Relaxed point defects in In3GaO6 (R-3)

Each is one defect in a periodic cell, named by the atoms that it adds and removes. Nearby atoms may have rearranged, and its site needn't be the most stable one. Unless it was free, the lattice is the bulk crystal's, which may come from another functional.

One interstitial Fe atom (FeGa8In24O48, charge +4, atomic moments summing to 3.9 μB), relaxed in r2SCAN:
81
Lattice="0 0 -10.5782 -8.9399 5.1615 -3.5261 8.9399 5.1615 -3.5261" pbc="T T T"
O 0.55 9.002 -16.014
In -1.634 8.352 -15.59
O 2.819 7.895 -14.843
Ga 8.92 5.17 -14.031
O -0.905 9.132 -13.609
O 3.725 4.141 -13.343
O 0.571 3.717 -12.887
O -1.512 5.358 -12.937
In -3.575 5.724 -12.872
O 0.927 6.399 -12.912
In 2.28 8.034 -12.78
O 7.436 5.356 -12.703
In 5.246 5.665 -12.732
In -1.388 3.438 -11.958
In -6.343 4.761 -11.955
In 2.155 4.831 -11.896
O -5.326 6.566 -11.914
In -0.772 7.12 -11.862
O -2.823 7.608 -11.91
O 3.501 6.516 -11.802
O -3.486 4.005 -11.374
O 5.446 3.92 -11.316
O 0.669 8.72 -11.304
O 2.679 2.744 -11.25
Fe -8.887 5.144 -11.127
O -7.275 4.958 -9.956
O -1.024 3.921 -9.943
O 1.711 5.026 -9.81
O -0.67 6.802 -9.802
O -3.893 6.34 -9.415
O 5.074 6.332 -9.375
O 2.914 7.97 -9.355
In -3.162 4.366 -9.324
In 5.824 4.358 -9.278
In 2.278 2.954 -9.189
In 0.819 8.28 -9.163
O 0.89 1.127 -9.014
Ga 0.014 5.248 -8.804
In -0.935 2.36 -8.55
Ga -8.911 5.164 -8.483
O -2.993 2.426 -8.359
In 3.094 6.044 -8.37
In -5.811 6.065 -8.378
In -2.289 7.408 -8.437
O 3.901 4.041 -8.292
O -5.125 4.055 -8.333
O -0.947 9.087 -8.151
O 0.653 3.622 -7.809
O -1.734 5.322 -7.85
O 7.229 5.388 -7.811
O 1.019 6.62 -7.707
Ga -4.512 2.605 -7.081
Ga 4.52 2.622 -7.097
O -0.525 1.372 -6.579
O -2.909 7.48 -6.425
O -5.586 6.335 -6.296
O 3.483 6.323 -6.297
O 2.946 2.783 -5.864
O -3.555 3.793 -5.852
In 0.861 3.122 -5.758
O 5.451 3.813 -5.847
In -2.214 5.409 -5.809
In 6.77 5.466 -5.648
In 1.413 6.878 -5.649
Ga 4.535 7.67 -5.292
O -0.943 3.819 -4.862
In -5.297 4.649 -4.899
O -0.62 6.529 -4.853
In -2.389 2.283 -4.801
In 3.681 4.617 -4.849
O 1.536 4.935 -4.759
O -7.419 4.952 -4.61
O 1.021 1.424 -4.268
O -3.762 6.174 -4.332
O 5.205 6.122 -4.218
Ga 0.001 5.113 -3.569
O -5.043 4.085 -2.879
O -2.705 2.338 -2.748
In 1.345 1.738 -2.128
Ga 4.362 2.553 -1.77
O -0.583 1.446 -1.109

One interstitial Fe atom (FeGa8In24O48, atomic moments summing to 3.9 μB), loosely relaxed in r2SCAN:
81
Lattice="0 0 -10.5782 -8.9399 5.1615 -3.5261 8.9399 5.1615 -3.5261" pbc="T T T"
O 0.602 8.918 -16.275
In -1.555 8.364 -15.496
O 2.821 7.921 -14.853
Ga -8.93 5.164 -14.051
O 3.757 4.143 -13.367
O -1.015 8.971 -13.392
O 0.59 3.722 -12.879
O -1.507 5.381 -12.898
O 0.943 6.402 -12.903
In -3.596 5.701 -12.83
In 2.275 8.057 -12.796
In 5.279 5.658 -12.733
O 7.474 5.353 -12.649
In -1.376 3.44 -11.952
In -6.482 4.776 -12.044
In 2.182 4.838 -11.918
O -5.364 6.53 -11.881
In -0.794 7.212 -11.912
O 3.517 6.516 -11.828
O -2.904 7.548 -11.834
O -3.461 3.988 -11.358
O 2.726 2.752 -11.289
O 5.444 3.923 -11.315
O 0.719 8.751 -11.288
Ga 4.441 7.749 -10.613
O -1.014 3.897 -9.919
O -7.326 4.979 -9.941
O 1.717 5.011 -9.845
O -0.689 6.801 -9.836
O -3.907 6.327 -9.369
O 5.064 6.306 -9.383
O 2.93 7.958 -9.361
In -3.14 4.361 -9.306
O 0.925 1.219 -9.217
In 2.273 2.935 -9.223
In 5.826 4.316 -9.248
In 0.818 8.284 -9.194
Ga 0.016 5.243 -8.835
Ga 8.908 5.163 -8.553
In -0.889 2.352 -8.454
O -2.979 2.418 -8.362
In -5.859 6.032 -8.392
In 3.1 6.023 -8.39
In -2.29 7.413 -8.424
O -5.111 4.04 -8.332
O 3.879 4.021 -8.285
O -0.955 9.101 -8.192
O 0.688 3.661 -7.787
O -1.719 5.332 -7.833
O 1.026 6.597 -7.765
O 7.191 5.332 -7.743
Fe 0.002 0.007 -7.618
Ga 4.484 2.592 -7.075
O -0.698 1.552 -6.35
O -2.846 7.502 -6.386
O -5.532 6.336 -6.318
O 3.487 6.332 -6.313
O 2.92 2.774 -5.851
O -3.526 3.781 -5.868
O 5.421 3.806 -5.828
In -2.2 5.426 -5.778
In 0.814 3.113 -5.723
In 6.755 5.478 -5.657
In 1.409 6.886 -5.698
Ga 4.531 7.694 -5.3
In -2.311 2.244 -4.861
In -5.267 4.638 -4.915
In 3.665 4.624 -4.86
O -0.956 3.897 -4.774
O 1.545 4.947 -4.762
O -0.591 6.528 -4.828
O -7.395 4.955 -4.687
O -3.753 6.167 -4.308
O 1.008 1.402 -4.234
O 5.205 6.14 -4.221
Ga 0.008 5.137 -3.546
O -5.048 4.094 -2.881
O -2.713 2.363 -2.78
In 1.366 1.734 -2.141
Ga 4.407 2.557 -1.781
O -0.59 1.439 -1.142

One interstitial Fe atom (FeGa8In24O48, charge +1, atomic moments summing to 3.1 μB), loosely relaxed in r2SCAN:
81
Lattice="0 0 -10.5782 -8.9399 5.1615 -3.5261 8.9399 5.1615 -3.5261" pbc="T T T"
O 0.592 8.922 -16.259
In -1.558 8.368 -15.501
O 2.816 7.926 -14.85
Ga -8.932 5.156 -14.059
O 3.756 4.145 -13.366
O -1.015 8.984 -13.415
O 0.588 3.723 -12.876
O -1.508 5.381 -12.895
O 0.942 6.405 -12.902
In -3.596 5.7 -12.829
In 2.274 8.061 -12.792
O 7.466 5.338 -12.67
In 5.277 5.657 -12.738
In -1.376 3.438 -11.951
In -6.481 4.78 -12.035
In 2.181 4.839 -11.918
O -5.362 6.532 -11.88
In -0.795 7.216 -11.915
O 3.518 6.517 -11.828
O -2.901 7.553 -11.84
O -3.459 3.987 -11.357
O 2.726 2.755 -11.29
O 5.445 3.924 -11.318
O 0.711 8.751 -11.294
Ga 4.441 7.747 -10.611
O -1.017 3.886 -9.914
O -7.314 4.993 -9.931
O 1.716 5.007 -9.842
O -0.688 6.795 -9.839
O -3.905 6.325 -9.373
O 5.067 6.307 -9.379
O 2.93 7.955 -9.36
In 5.828 4.318 -9.252
In -3.137 4.357 -9.303
O 0.932 1.215 -9.235
In 2.275 2.935 -9.225
In 0.818 8.276 -9.199
Ga 0.014 5.237 -8.833
Ga 8.912 5.17 -8.554
In -0.888 2.341 -8.454
O -2.974 2.411 -8.357
In -5.854 6.034 -8.39
In 3.099 6.022 -8.387
In -2.29 7.41 -8.427
O -5.107 4.039 -8.331
O 3.88 4.023 -8.287
O -0.953 9.094 -8.203
O 0.686 3.649 -7.786
O -1.72 5.332 -7.833
O 1.025 6.594 -7.762
O 7.193 5.33 -7.745
Fe 0.011 0.032 -7.625
Ga 4.486 2.595 -7.076
O -2.844 7.5 -6.386
O -0.687 1.549 -6.332
O -5.531 6.334 -6.315
O 3.48 6.336 -6.31
O -3.527 3.78 -5.865
O 2.921 2.776 -5.848
O 5.42 3.806 -5.825
In -2.202 5.427 -5.778
In 0.818 3.115 -5.717
In 6.753 5.476 -5.659
In 1.405 6.89 -5.695
Ga 4.529 7.697 -5.299
In -2.31 2.246 -4.857
In -5.269 4.637 -4.912
In 3.664 4.627 -4.859
O -0.956 3.898 -4.776
O 1.543 4.951 -4.76
O -0.595 6.532 -4.826
O -7.397 4.949 -4.694
O -3.753 6.166 -4.307
O 1.014 1.402 -4.228
O 5.201 6.141 -4.224
Ga 0.005 5.138 -3.544
O -5.055 4.099 -2.875
O -2.715 2.363 -2.78
In 1.368 1.735 -2.137
Ga 4.406 2.556 -1.782
O -0.591 1.435 -1.151

One interstitial Fe atom (FeGa8In24O48, charge +3, atomic moments summing to 4.8 μB), loosely relaxed in r2SCAN:
81
Lattice="0 0 -10.5782 -8.9399 5.1615 -3.5261 8.9399 5.1615 -3.5261" pbc="T T T"
O 0.575 8.955 -16.152
In -1.599 8.343 -15.564
O 2.823 7.929 -14.848
O -0.967 9.025 -13.502
O 3.743 4.142 -13.356
O 0.583 3.718 -12.885
O -1.505 5.378 -12.918
In -3.583 5.706 -12.853
O 0.936 6.407 -12.909
In 2.288 8.038 -12.793
In 5.259 5.66 -12.731
O 7.465 5.35 -12.625
In -1.38 3.443 -11.964
In -6.427 4.771 -12.035
In 2.169 4.835 -11.908
O -5.347 6.537 -11.902
In -0.785 7.181 -11.9
O -2.869 7.575 -11.872
O 3.512 6.515 -11.814
O -3.461 3.993 -11.375
O 2.708 2.75 -11.267
O 5.451 3.915 -11.324
O 0.708 8.735 -11.295
Fe 8.936 5.158 -11.058
Ga 4.437 7.755 -10.614
Ga 0 0.002 -10.494
O -7.332 4.978 -9.971
O -1.02 3.913 -9.938
O 1.714 5.014 -9.83
O -0.679 6.814 -9.826
O -3.904 6.332 -9.397
O 5.077 6.311 -9.382
O 2.926 7.963 -9.36
In 5.816 4.325 -9.268
In -3.15 4.367 -9.326
In 2.269 2.942 -9.206
In 0.822 8.277 -9.17
O 0.9 1.187 -9.103
Ga 0.015 5.25 -8.828
In -0.914 2.375 -8.506
O -2.985 2.425 -8.374
In 3.099 6.029 -8.38
In -5.823 6.057 -8.375
In -2.293 7.408 -8.439
O 3.885 4.027 -8.29
O -5.124 4.052 -8.342
O -0.953 9.096 -8.163
O 0.664 3.648 -7.796
O -1.729 5.328 -7.849
O 7.209 5.343 -7.769
O 1.025 6.606 -7.741
Ga 4.496 2.603 -7.09
O -0.641 1.488 -6.443
O -2.88 7.485 -6.415
O -5.561 6.33 -6.3
O 3.483 6.335 -6.302
O 2.926 2.773 -5.857
O -3.532 3.778 -5.869
O 5.43 3.809 -5.838
In -2.207 5.412 -5.8
In 0.837 3.128 -5.741
In 1.411 6.889 -5.678
In 6.756 5.473 -5.646
Ga 4.538 7.687 -5.301
Ga 0.004 0.006 -4.942
In -5.269 4.636 -4.911
In 3.67 4.626 -4.855
In -2.331 2.253 -4.85
O -0.945 3.862 -4.816
O 1.544 4.948 -4.761
O -0.607 6.526 -4.85
O -7.402 4.952 -4.64
O -3.751 6.166 -4.324
O 1.025 1.415 -4.24
O 5.207 6.134 -4.215
Ga 0.005 5.13 -3.56
O -5.042 4.09 -2.886
O -2.7 2.343 -2.776
In 1.362 1.739 -2.118
Ga 4.385 2.552 -1.776
O -0.586 1.439 -1.115
